Relaxed structures: P63/mmc InGaO3(11-20) on I-42d CuGaSe2(101)

1 cell of InGaO3(11-20) on 2 of CuGaSe2(101), with [1-100] along [010]; the film is strained by +2.9% and −2.8% in the plane and +0.5% along its normal. The learned potential PET-MAD placed the film on the substrate, for up to three pairs of terminations. DFT then relaxed up to 6 Å on each side of the interface, with the rest of the substrate held and the rest of the film rigid, and the same atoms of each slab alone.

The interface (20 Cu, 42 Ga, 22 In, 66 O and 40 Se atoms), relaxed in r2SCAN+rVV10:
190
Lattice="5.5943 0 0 0 12.3769 0 0 0 56" pbc="T T F"
Se 3.815 1.667 6.849
Se 1.018 7.855 6.849
Cu 5.514 0.382 7.539
Cu 2.717 6.571 7.539
Cu 5.272 2.949 8.134
Cu 2.475 9.137 8.134
Se 4.3 5.226 8.432
Se 1.503 11.415 8.432
Ga 2.882 1.01 8.94
Ga 0.085 7.199 8.94
Se 1.42 2.841 9.685
Se 4.217 9.029 9.685
Ga 2.802 4.752 10.282
Ga 0.004 10.941 10.282
Se 4.192 0.419 10.92
Se 1.395 6.607 10.92
Cu 5.589 2.265 11.524
Cu 2.792 8.454 11.524
Se 4.217 4.126 12.147
Se 1.42 10.314 12.147
Cu 0 5.989 12.771
Cu 2.797 12.177 12.771
Se 1.399 1.654 13.376
Se 4.196 7.842 13.376
Ga 2.797 3.527 14.018
Ga 0 9.715 14.018
Se 1.377 5.39 14.642
Se 4.174 11.579 14.642
Ga 0 1.065 15.266
Ga 2.797 7.253 15.266
Se 4.196 2.938 15.909
Se 1.399 9.126 15.909
Cu 0 4.791 16.514
Cu 2.797 10.98 16.514
Se 1.42 0.466 17.137
Se 4.217 6.654 17.137
Cu 2.797 2.329 17.761
Cu 0 8.518 17.761
Se 1.399 4.183 18.366
Se 4.196 10.371 18.366
Ga 2.797 6.055 19.009
Ga 0 12.244 19.009
Se 4.174 1.73 19.633
Se 1.377 7.919 19.633
Ga 0 3.593 20.256
Ga 2.797 9.782 20.256
Se 4.196 5.466 20.899
Se 1.399 11.655 20.899
Cu 2.797 1.131 21.504
Cu 0 7.32 21.504
Se 1.42 2.994 22.128
Se 4.217 9.183 22.128
Cu 2.797 4.858 22.751
Cu 0 11.046 22.751
Se 4.196 0.523 23.356
Se 1.399 6.711 23.356
Ga 0 2.396 23.999
Ga 2.797 8.584 23.999
Se 4.174 4.259 24.623
Se 1.377 10.447 24.623
Ga 0 6.122 25.247
Ga 2.797 12.31 25.247
Se 1.399 1.797 25.9
Se 4.188 7.972 25.913
Cu 2.827 3.625 26.526
Cu 5.564 9.855 26.46
Se 1.387 5.477 27.135
Se 4.245 11.749 27.056
Cu 2.767 7.334 27.732
Cu 0.141 1.148 27.85
Se 1.412 9.209 28.255
Se 4.226 2.959 28.38
Ga 2.767 11.141 28.88
Ga 5.525 4.876 28.974
Se 4.051 6.708 29.709
Se 1.488 0.576 29.78
Ga 5.574 8.572 30.12
Ga 2.828 2.502 30.31
Se 4.56 10.751 30.391
Se 1.326 4.233 30.801
O 0.879 8.022 31.563
O 3.425 2.639 32.152
In 3.649 12.162 32.447
O 5.401 0.999 32.548
Ga 5.329 2.895 32.476
In 3.678 6.302 32.458
O 1.829 11.063 32.472
Ga 1.765 9.249 32.558
O 5.071 4.785 32.7
O 3.419 8.467 32.7
Ga 2.631 2.796 33.945
O 2.643 4.98 33.869
O 4.513 10.965 34.034
In 0.791 12.129 34.02
O 2.671 0.847 34.059
O 0.783 2.969 34.123
Ga 4.549 8.951 34.126
In 0.713 5.648 34.177
O 0.823 9.017 34.167
O 4.679 6.973 34.271
O 5.438 0.826 35.727
O 3.5 2.886 35.652
O 1.716 6.959 35.728
O 1.704 11.035 35.735
In 3.585 12.065 35.735
Ga 5.411 2.78 35.762
In 3.572 5.893 35.761
Ga 1.74 8.988 35.771
O 3.611 9.026 35.777
O 5.407 4.752 35.871
O 2.673 0.809 37.408
O 0.762 2.816 37.408
Ga 2.651 2.816 37.408
O 2.675 4.822 37.41
In 0.798 5.909 37.408
O 4.517 6.998 37.407
O 0.829 9.006 37.41
Ga 4.535 9.006 37.409
O 4.514 11.014 37.411
In 0.797 12.1 37.409
O 5.47 0.809 39.077
O 3.56 2.816 39.077
Ga 5.448 2.816 39.077
O 5.472 4.822 39.078
In 3.595 5.909 39.077
O 1.72 6.998 39.076
Ga 1.738 9.006 39.078
O 3.627 9.006 39.078
O 1.717 11.014 39.08
In 3.595 12.1 39.078
O 2.673 0.809 40.745
O 0.762 2.816 40.746
Ga 2.651 2.816 40.746
O 2.675 4.822 40.747
In 0.798 5.909 40.745
O 4.517 6.998 40.744
O 0.829 9.006 40.747
Ga 4.535 9.006 40.747
O 4.514 11.014 40.748
In 0.797 12.1 40.747
O 5.47 0.809 42.414
O 3.56 2.816 42.414
Ga 5.448 2.816 42.414
O 5.472 4.822 42.416
In 3.595 5.909 42.414
O 1.72 6.998 42.413
Ga 1.738 9.006 42.415
O 3.627 9.006 42.415
O 1.717 11.014 42.417
In 3.595 12.1 42.415
O 2.673 0.809 44.083
O 0.762 2.816 44.083
Ga 2.651 2.816 44.083
O 2.675 4.822 44.084
In 0.798 5.909 44.083
O 4.517 6.998 44.081
O 0.829 9.006 44.084
Ga 4.535 9.006 44.084
O 4.514 11.014 44.086
In 0.797 12.1 44.084
O 5.478 0.826 45.727
Ga 5.397 2.832 45.712
In 3.587 5.955 45.724
O 1.712 7.012 45.725
Ga 1.791 9.02 45.712
In 3.603 12.145 45.727
O 3.503 2.757 45.772
O 5.431 4.824 45.768
O 3.684 8.947 45.772
O 1.758 11.013 45.768
O 2.544 4.818 47.257
O 4.647 11.007 47.258
O 0.659 2.728 47.389
Ga 2.527 2.787 47.424
O 0.936 8.916 47.389
Ga 4.662 8.975 47.423
O 2.659 0.772 47.497
In 0.796 5.965 47.507
O 4.531 6.961 47.494
In 0.8 12.156 47.508
Ga 5.1 2.764 48.883
Ga 2.091 8.952 48.883
In 3.567 5.571 48.956
In 3.624 11.758 48.957
O 5.18 0.843 49.094
O 3.307 3.121 49.067
O 5.446 4.68 49.135
O 2.011 7.032 49.094
O 3.884 9.311 49.066
O 1.745 10.868 49.138

The strained slab of P63/mmc InGaO3(11-20) alone (22 Ga, 22 In and 66 O atoms), relaxed in r2SCAN+rVV10:
110
Lattice="5.5943 0 0 0 12.3769 0 0 0 30.24" pbc="T T F"
O 5.437 4.669 6.746
O 1.748 10.856 6.746
O 5.185 0.84 6.767
O 3.311 3.096 6.8
O 2.001 7.028 6.767
O 3.876 9.286 6.801
In 3.564 5.575 6.917
In 3.622 11.763 6.916
Ga 5.101 2.756 6.984
Ga 2.085 8.944 6.984
O 2.665 0.763 8.371
Ga 2.529 2.779 8.44
In 0.794 5.966 8.364
O 4.522 6.952 8.372
Ga 4.657 8.968 8.441
In 0.798 12.154 8.364
O 0.662 2.708 8.474
O 0.93 8.897 8.474
O 2.544 4.809 8.601
O 4.643 10.997 8.601
O 5.476 0.818 10.139
O 3.502 2.752 10.092
O 5.436 4.807 10.095
In 3.586 5.939 10.142
O 1.71 7.005 10.14
O 3.683 8.942 10.093
O 1.75 10.996 10.095
In 3.6 12.128 10.142
Ga 5.397 2.82 10.151
Ga 1.788 9.009 10.152
O 2.672 0.798 11.781
O 0.761 2.805 11.782
Ga 2.65 2.805 11.782
O 2.674 4.811 11.783
In 0.797 5.898 11.781
O 4.516 6.987 11.78
O 0.828 8.995 11.783
Ga 4.534 8.995 11.782
O 4.513 11.004 11.784
In 0.796 12.089 11.782
O 5.469 0.798 13.45
In 3.594 5.898 13.45
O 1.719 6.987 13.449
O 3.558 2.805 13.45
Ga 5.447 2.805 13.45
O 5.471 4.811 13.452
Ga 1.736 8.995 13.451
O 3.625 8.995 13.451
O 1.716 11.004 13.453
In 3.593 12.089 13.451
O 2.672 0.798 15.118
O 0.761 2.805 15.119
Ga 2.65 2.805 15.119
O 2.674 4.811 15.12
In 0.797 5.898 15.119
O 4.516 6.987 15.117
O 0.828 8.995 15.12
Ga 4.534 8.995 15.12
O 4.513 11.004 15.121
In 0.796 12.089 15.12
O 5.469 0.798 16.787
O 3.558 2.805 16.787
Ga 5.447 2.805 16.788
O 5.471 4.811 16.789
In 3.594 5.898 16.787
O 1.719 6.987 16.786
Ga 1.736 8.995 16.788
O 3.625 8.995 16.788
O 1.716 11.004 16.79
In 3.593 12.089 16.788
O 2.672 0.798 18.456
O 0.761 2.805 18.456
Ga 2.65 2.805 18.456
O 2.674 4.811 18.457
In 0.797 5.898 18.456
O 4.516 6.987 18.455
O 0.828 8.995 18.457
Ga 4.534 8.995 18.457
O 4.513 11.004 18.459
In 0.796 12.089 18.457
O 5.477 0.815 20.1
O 3.502 2.746 20.145
Ga 5.396 2.821 20.085
O 5.43 4.813 20.141
In 3.586 5.944 20.098
O 1.71 7.001 20.099
O 3.683 8.936 20.145
Ga 1.79 9.009 20.085
O 1.757 11.002 20.141
In 3.602 12.134 20.1
O 2.543 4.807 21.63
O 4.646 10.996 21.631
O 0.658 2.717 21.762
Ga 2.526 2.776 21.797
O 0.935 8.905 21.763
Ga 4.661 8.964 21.796
O 2.658 0.761 21.87
In 0.795 5.955 21.88
O 4.53 6.95 21.867
In 0.798 12.145 21.881
Ga 5.099 2.753 23.256
In 3.566 5.56 23.329
Ga 2.09 8.941 23.256
In 3.623 11.747 23.33
O 3.306 3.11 23.44
O 3.883 9.3 23.439
O 5.179 0.832 23.467
O 5.445 4.669 23.508
O 2.01 7.021 23.468
O 1.744 10.857 23.511

The interface (20 Cu, 42 Ga, 22 In, 66 O and 40 Se atoms), relaxed in r2SCAN+rVV10:
190
Lattice="5.5943 0 0 0 12.3769 0 0 0 56" pbc="T T F"
Se 4.212 5.305 6.816
Se 1.415 11.493 6.816
Se 1.314 2.914 7.827
Se 4.111 9.103 7.827
Ga 2.404 0.838 8.004
Ga 5.201 7.027 8.004
Ga 2.785 4.657 8.601
Ga 5.582 10.845 8.601
Se 4.281 0.423 9.38
Se 1.484 6.612 9.38
Cu 0.112 2.336 9.82
Cu 2.91 8.524 9.82
Se 4.198 4.105 10.517
Se 1.401 10.294 10.517
Cu 5.562 5.978 11.133
Cu 2.765 12.167 11.133
Se 1.393 1.666 11.751
Se 4.191 7.855 11.751
Ga 2.797 3.527 12.392
Ga 0 9.715 12.392
Se 1.377 5.39 13.016
Se 4.174 11.579 13.016
Ga 0 1.065 13.64
Ga 2.797 7.253 13.64
Se 4.196 2.938 14.283
Se 1.399 9.126 14.283
Cu 0 4.791 14.888
Cu 2.797 10.98 14.888
Se 1.42 0.466 15.511
Se 4.217 6.654 15.511
Cu 2.797 2.329 16.135
Cu 0 8.518 16.135
Se 1.399 4.183 16.74
Se 4.196 10.371 16.74
Ga 2.797 6.055 17.383
Ga 0 12.244 17.383
Se 4.174 1.73 18.006
Se 1.377 7.919 18.006
Ga 0 3.593 18.63
Ga 2.797 9.782 18.63
Se 4.196 5.466 19.273
Se 1.399 11.655 19.273
Cu 2.797 1.131 19.878
Cu 0 7.32 19.878
Se 1.42 2.994 20.502
Se 4.217 9.183 20.502
Cu 2.797 4.858 21.125
Cu 0 11.046 21.125
Se 4.196 0.523 21.73
Se 1.399 6.711 21.73
Ga 0 2.396 22.373
Ga 2.797 8.584 22.373
Se 4.174 4.259 22.997
Se 1.377 10.447 22.997
Ga 0 6.122 23.62
Ga 2.797 12.31 23.62
Se 1.399 1.806 24.263
Se 4.196 7.995 24.263
Cu 2.797 3.66 24.868
Cu 0 9.848 24.868
Se 1.42 5.523 25.492
Se 4.217 11.711 25.492
Cu 0.024 1.176 26.132
Cu 2.818 7.361 26.119
Se 4.238 3.059 26.669
Se 1.411 9.226 26.674
Ga 0.019 4.902 27.386
Ga 2.798 11.078 27.362
Se 1.504 0.65 27.944
Se 4.168 6.767 27.998
Ga 2.972 2.528 28.641
Ga 0.034 8.645 28.574
Se 4.249 10.544 29.248
Se 1.401 4.283 29.304
Cu 5.415 0.255 29.459
Cu 2.483 6.379 29.59
Se 1.177 8.088 30.519
Se 4.015 1.712 30.594
Cu 0.668 2.44 30.648
Cu 3.004 9.61 30.944
O 1.484 1.956 32.348
O 1.797 10.637 32.322
O 3.152 4.56 32.354
In 5.11 3.765 32.502
O 5.345 6.021 32.546
O 3.582 8.302 32.451
In 5.347 9.757 32.488
O 5.232 12.123 32.538
Ga 1.44 0.107 32.627
Ga 3.542 6.404 32.617
O 4.365 2.215 33.966
In 2.436 3.138 33.992
O 0.605 8.4 34.004
Ga 4.323 0.157 34.094
Ga 0.667 6.369 34.107
In 2.516 9.34 34.109
O 2.464 0.207 34.195
O 0.686 4.298 34.192
O 2.519 6.472 34.198
O 4.291 10.482 34.223
O 3.419 4.32 35.728
Ga 1.522 0.135 35.812
O 5.225 0.2 35.762
O 1.567 2.135 35.779
In 5.275 3.194 35.77
Ga 3.454 6.297 35.814
O 5.346 6.373 35.765
O 3.419 8.315 35.827
In 5.285 9.393 35.791
O 1.545 10.516 35.754
O 2.451 0.144 37.44
Ga 4.34 0.143 37.44
O 4.364 2.149 37.441
In 2.487 3.236 37.439
O 0.612 4.325 37.438
Ga 0.629 6.334 37.441
O 2.518 6.334 37.441
O 0.609 8.342 37.442
In 2.486 9.428 37.441
O 4.362 10.513 37.439
Ga 1.543 0.143 39.108
O 5.248 0.144 39.108
O 1.567 2.149 39.11
In 5.284 3.236 39.108
O 3.409 4.325 39.107
Ga 3.426 6.334 39.109
O 5.315 6.334 39.109
O 3.406 8.342 39.111
In 5.283 9.428 39.109
O 1.565 10.513 39.108
O 2.451 0.144 40.777
Ga 4.34 0.143 40.777
O 4.364 2.149 40.778
In 2.487 3.236 40.777
O 0.612 4.325 40.775
Ga 0.629 6.334 40.778
O 2.518 6.334 40.778
O 0.609 8.342 40.779
In 2.486 9.428 40.778
O 4.362 10.513 40.776
Ga 1.543 0.143 42.446
O 5.248 0.144 42.445
O 1.567 2.149 42.447
In 5.284 3.236 42.445
O 3.409 4.325 42.444
Ga 3.426 6.334 42.446
O 5.315 6.334 42.447
O 3.406 8.342 42.448
In 5.283 9.428 42.446
O 1.565 10.513 42.445
O 2.451 0.144 44.114
Ga 4.34 0.143 44.114
O 4.364 2.149 44.115
In 2.487 3.236 44.114
O 0.612 4.325 44.113
Ga 0.629 6.334 44.115
O 2.518 6.334 44.115
O 0.609 8.342 44.117
In 2.486 9.428 44.115
O 4.362 10.513 44.114
Ga 1.491 0.159 45.743
Ga 3.48 6.347 45.743
O 5.192 0.084 45.803
O 1.526 2.151 45.799
In 5.276 3.283 45.756
O 3.401 4.34 45.757
O 5.373 6.275 45.803
O 3.447 8.341 45.799
In 5.292 9.473 45.758
O 1.573 10.53 45.758
O 4.233 2.145 47.288
O 0.742 8.335 47.289
O 2.348 0.055 47.42
O 2.625 6.244 47.421
Ga 4.216 0.114 47.455
In 2.485 3.293 47.538
O 0.626 4.288 47.525
Ga 0.757 6.303 47.454
In 2.488 9.483 47.539
O 4.348 10.476 47.528
Ga 1.195 0.091 48.914
Ga 3.78 6.28 48.914
In 5.256 2.898 48.987
In 5.313 9.085 48.988
O 4.996 0.449 49.098
O 3.7 4.359 49.126
O 5.573 6.639 49.097
O 1.275 10.547 49.125
O 1.54 2.007 49.166
O 3.434 8.195 49.169
